Relaxed crystal structures

HoBi (Fm-3m), relaxed in PBE:
{"group": "Fm-3m", "cell": {"a": 6.302}, "sites": [["Ho", "4a", 0, 0, 0], ["Bi", "4b", 0.5, 0.5, 0.5]]}

HoPtBi (F-43m), relaxed in PBE:
{"group": "F-43m", "cell": {"a": 6.723}, "sites": [["Ho", "4a", 0, 0, 0], ["Bi", "4b", 0.5, 0.5, 0.5], ["Pt", "4c", 0.25, 0.25, 0.25]]}

HoPdBi (F-43m), relaxed in PBE:
{"group": "F-43m", "cell": {"a": 6.706}, "sites": [["Ho", "4a", 0, 0, 0], ["Bi", "4b", 0.5, 0.5, 0.5], ["Pd", "4c", 0.25, 0.25, 0.25]]}

HoNiBi (F-43m), relaxed in PBE:
{"group": "F-43m", "cell": {"a": 6.465}, "sites": [["Ho", "4a", 0, 0, 0], ["Bi", "4b", 0.5, 0.5, 0.5], ["Ni", "4c", 0.25, 0.25, 0.25]]}

Ho3Au3Bi4 (I-43d), relaxed in PBE:
{"group": "I-43d", "cell": {"a": 10.14}, "sites": [["Ho", "12a", 0.375, 0, 0.25], ["Au", "12b", 0.875, 0, 0.25], ["Bi", "16c", 0.0926, 0.0926, 0.0926]]}

Ho3Cu3Bi4 (I-43d), relaxed in PBE:
{"group": "I-43d", "cell": {"a": 9.809}, "sites": [["Ho", "12a", 0.375, 0, 0.25], ["Cu", "12b", 0.875, 0, 0.25], ["Bi", "16c", 0.0829, 0.0829, 0.0829]]}

Ho4Ni3Bi4 (P-43m), relaxed in PBE:
{"group": "P-43m", "cell": {"a": 6.438}, "sites": [["Ho", "4e", 0.2432, 0.2432, 0.2432], ["Bi", "4e", 0.7463, 0.7463, 0.7463], ["Ni", "3c", 0, 0.5, 0.5]]}

HoRhBi (Pnma), relaxed in PBE:
{"group": "Pnma", "cell": {"a": 7.222, "b": 4.698, "c": 7.998}, "sites": [["Ho", "4c", 0.0097, 0.25, 0.6936], ["Rh", "4c", 0.2838, 0.25, 0.4222], ["Bi", "4c", 0.1821, 0.25, 0.0919]]}

Li3Ho2Bi3 (R-3m), relaxed in PBE:
{"group": "R-3m", "cell": {"a": 4.592, "c": 32.522}, "sites": [["Bi", "3a", 0, 0, 0], ["Bi", "6c", 0, 0, 0.2236], ["Ho", "6c", 0, 0, 0.3875], ["Li", "3b", 0, 0, 0.5], ["Li", "6c", 0, 0, 0.133]]}

Li3Ho3Bi4 (I-43d), relaxed in PBE:
{"group": "I-43d", "cell": {"a": 9.93}, "sites": [["Ho", "12a", 0.375, 0, 0.25], ["Li", "12b", 0.875, 0, 0.25], ["Bi", "16c", 0.0764, 0.0764, 0.0764]]}
